Relaxed structures: P63/mmc MoTe2(0001) on P-3m1 BaMg2As2(0001)

7 cells of MoTe2(0001) on 4 of BaMg2As2(0001), with [1-540] along [11-20]; the film is strained by −4.8% and −4.8% in the plane and +3.9% along its normal. The learned potential PET-MAD placed the film on the substrate, for up to three pairs of terminations. DFT then relaxed up to 6 Å on each side of the interface, with the rest of the substrate held and the rest of the film rigid, and the same atoms of each slab alone.

The interface (24 As, 12 Ba, 24 Mg, 28 Mo and 56 Te atoms), relaxed in r2SCAN+rVV10:
144
Lattice="8.9361 0 0 -4.468 7.7389 0 0 0 64" pbc="T T F"
Mg 2.23 1.292 7.107
Mg 6.698 1.292 7.107
Mg -0.004 5.161 7.107
Mg 4.464 5.161 7.107
As -0.003 2.58 7.683
As 4.465 2.58 7.683
As -2.237 6.449 7.683
As 2.231 6.449 7.683
Ba 0.002 0.005 9.88
Ba 4.47 0.005 9.88
Ba -2.232 3.874 9.88
Ba 2.236 3.874 9.88
As 2.234 1.29 11.986
As 6.702 1.29 11.986
As 0 5.159 11.986
As 4.468 5.159 11.986
Mg 0 2.58 12.785
Mg 4.468 2.58 12.785
Mg -2.234 6.449 12.785
Mg 2.234 6.449 12.785
Mg 2.234 1.29 14.682
Mg 6.702 1.29 14.682
Mg 0 5.159 14.682
Mg 4.468 5.159 14.682
As 0 2.58 15.48
As 4.468 2.58 15.48
As -2.234 6.449 15.48
As 2.234 6.449 15.48
Ba 0 0 17.598
Ba 4.468 0 17.598
Ba -2.234 3.869 17.598
Ba 2.234 3.869 17.598
As 2.234 1.29 19.715
As 6.702 1.29 19.715
As 0 5.159 19.715
As 4.468 5.159 19.715
Mg 0 2.58 20.514
Mg 4.468 2.58 20.514
Mg -2.234 6.449 20.514
Mg 2.234 6.449 20.514
Mg 2.234 1.29 22.411
Mg 6.702 1.29 22.411
Mg 0 5.159 22.411
Mg 4.468 5.159 22.411
As 0 2.58 23.209
As 4.468 2.58 23.209
As -2.234 6.449 23.209
As 2.234 6.449 23.209
Ba -2.227 3.865 25.319
Ba 2.234 3.873 25.32
Ba -0.005 7.734 25.32
Ba 4.468 7.736 25.32
As 2.227 1.295 27.48
As 6.691 1.279 27.489
As -0.003 5.159 27.489
As 4.479 5.156 27.477
Mg -0.016 2.558 28.134
Mg 4.464 2.583 28.108
Mg 2.255 6.437 28.137
Mg -2.242 6.467 28.14
Te 5.119 0.584 31.208
Te -0.597 1.71 31.205
Te 2.587 2.818 31.21
Te 5.781 3.895 31.207
Te 0.029 5.008 31.239
Te 3.195 6.123 31.206
Te -2.519 7.205 31.206
Mo 7.042 0.232 33.06
Mo 1.312 1.33 33.058
Mo 4.494 2.433 33.075
Mo -1.247 3.541 33.085
Mo 1.935 4.647 33.088
Mo 5.124 5.742 33.056
Mo -0.612 6.846 33.084
Te 5.137 0.59 34.933
Te -0.603 1.69 34.925
Te 2.581 2.795 34.934
Te 5.767 3.91 34.932
Te 3.22 6.127 34.926
Te -2.535 7.219 34.922
Te 0.027 5.01 34.953
Te 7.048 0.23 38.483
Te 1.303 1.336 38.483
Te 4.495 2.441 38.483
Te -1.25 3.547 38.483
Te 1.941 4.652 38.483
Te 5.133 5.758 38.483
Te -0.612 6.863 38.483
Mo 5.132 0.599 40.342
Mo -0.612 1.704 40.342
Mo 2.579 2.81 40.342
Mo 5.771 3.916 40.342
Mo 0.026 5.021 40.342
Mo 3.217 6.127 40.342
Mo -2.527 7.232 40.342
Te 7.048 0.231 42.202
Te 1.304 1.337 42.202
Te 4.495 2.442 42.202
Te -1.25 3.548 42.202
Te 1.942 4.653 42.202
Te 5.133 5.759 42.202
Te -0.611 6.864 42.202
Te 5.133 0.603 45.879
Te -0.611 1.709 45.879
Te 2.58 2.815 45.879
Te 5.772 3.92 45.879
Te 0.027 5.026 45.879
Te 3.219 6.131 45.879
Te -2.526 7.237 45.879
Mo 7.05 0.236 47.738
Mo 1.305 1.341 47.738
Mo 4.497 2.447 47.738
Mo -1.248 3.553 47.738
Mo 1.943 4.658 47.738
Mo 5.135 5.764 47.738
Mo -0.61 6.869 47.738
Te 5.135 0.604 49.599
Te -0.61 1.709 49.599
Te 2.581 2.815 49.599
Te 5.773 3.92 49.599
Te 0.028 5.026 49.599
Te 3.22 6.131 49.599
Te -2.525 7.237 49.599
Te 7.049 0.228 53.173
Te 1.304 1.334 53.173
Te 4.496 2.44 53.173
Te -1.249 3.545 53.173
Te 1.943 4.651 53.173
Te 5.134 5.756 53.173
Te -0.61 6.862 53.173
Mo 5.133 0.598 55.032
Mo -0.612 1.704 55.032
Mo 2.579 2.809 55.032
Mo 5.771 3.915 55.032
Mo 0.026 5.02 55.032
Mo 3.218 6.126 55.032
Mo -2.527 7.231 55.032
Te 7.051 0.23 56.885
Te 1.306 1.335 56.885
Te 4.498 2.441 56.885
Te -1.247 3.546 56.885
Te 1.944 4.652 56.885
Te 5.136 5.758 56.885
Te -0.609 6.863 56.885

The strained slab of P63/mmc MoTe2(0001) alone (28 Mo and 56 Te atoms), relaxed in r2SCAN+rVV10:
84
Lattice="8.9361 0 0 -4.468 7.7389 0 0 0 40.32" pbc="T T F"
Te 5.138 0.578 7.315
Te -0.606 1.683 7.315
Te 2.586 2.788 7.315
Te 5.777 3.894 7.316
Te 0.032 5 7.316
Te 3.224 6.106 7.316
Te -2.521 7.211 7.316
Mo 7.052 0.21 9.17
Mo 1.308 1.315 9.171
Mo 4.5 2.421 9.171
Mo -1.245 3.526 9.171
Mo 1.947 4.632 9.17
Mo 5.138 5.737 9.17
Mo -0.606 6.844 9.171
Te 5.137 0.577 11.03
Te -0.607 1.683 11.03
Te 2.584 2.788 11.03
Te 5.776 3.893 11.03
Te 0.031 5 11.029
Te 3.222 6.105 11.029
Te -2.522 7.211 11.03
Te 7.05 0.203 14.602
Te 1.305 1.309 14.602
Te 4.497 2.414 14.602
Te -1.248 3.52 14.602
Te 1.943 4.626 14.602
Te 5.135 5.731 14.602
Te -0.61 6.837 14.602
Mo 5.134 0.572 16.461
Mo -0.61 1.678 16.461
Mo 2.581 2.783 16.461
Mo 5.773 3.889 16.461
Mo 0.028 4.994 16.461
Mo 3.219 6.1 16.461
Mo -2.525 7.205 16.461
Te 7.05 0.204 18.321
Te 1.306 1.31 18.321
Te 4.497 2.416 18.321
Te -1.248 3.521 18.321
Te 1.944 4.627 18.321
Te 5.135 5.732 18.321
Te -0.609 6.838 18.321
Te 5.135 0.577 21.999
Te -0.609 1.682 21.999
Te 2.582 2.788 21.999
Te 5.774 3.893 21.999
Te 0.029 4.999 21.999
Te 3.221 6.104 21.999
Te -2.524 7.21 21.999
Mo 7.052 0.209 23.858
Mo 1.307 1.315 23.858
Mo 4.498 2.42 23.858
Mo -1.246 3.526 23.858
Mo 1.945 4.631 23.858
Mo 5.137 5.737 23.858
Mo -0.608 6.843 23.858
Te 5.137 0.577 25.718
Te -0.608 1.683 25.718
Te 2.583 2.788 25.718
Te 5.775 3.894 25.718
Te 0.03 4.999 25.718
Te 3.222 6.105 25.718
Te -2.523 7.21 25.718
Te 7.051 0.202 29.293
Te 1.306 1.307 29.293
Te 4.498 2.413 29.293
Te -1.247 3.518 29.293
Te 1.945 4.624 29.293
Te 5.136 5.729 29.293
Te -0.608 6.835 29.293
Mo 5.135 0.571 31.151
Mo -0.61 1.677 31.151
Mo 2.582 2.782 31.151
Mo 5.773 3.888 31.151
Mo 0.028 4.994 31.151
Mo 3.22 6.099 31.151
Mo -2.525 7.205 31.151
Te 7.053 0.203 33.005
Te 1.308 1.309 33.005
Te 4.5 2.414 33.005
Te -1.245 3.52 33.005
Te 1.946 4.625 33.005
Te 5.138 5.731 33.005
Te -0.607 6.836 33.005
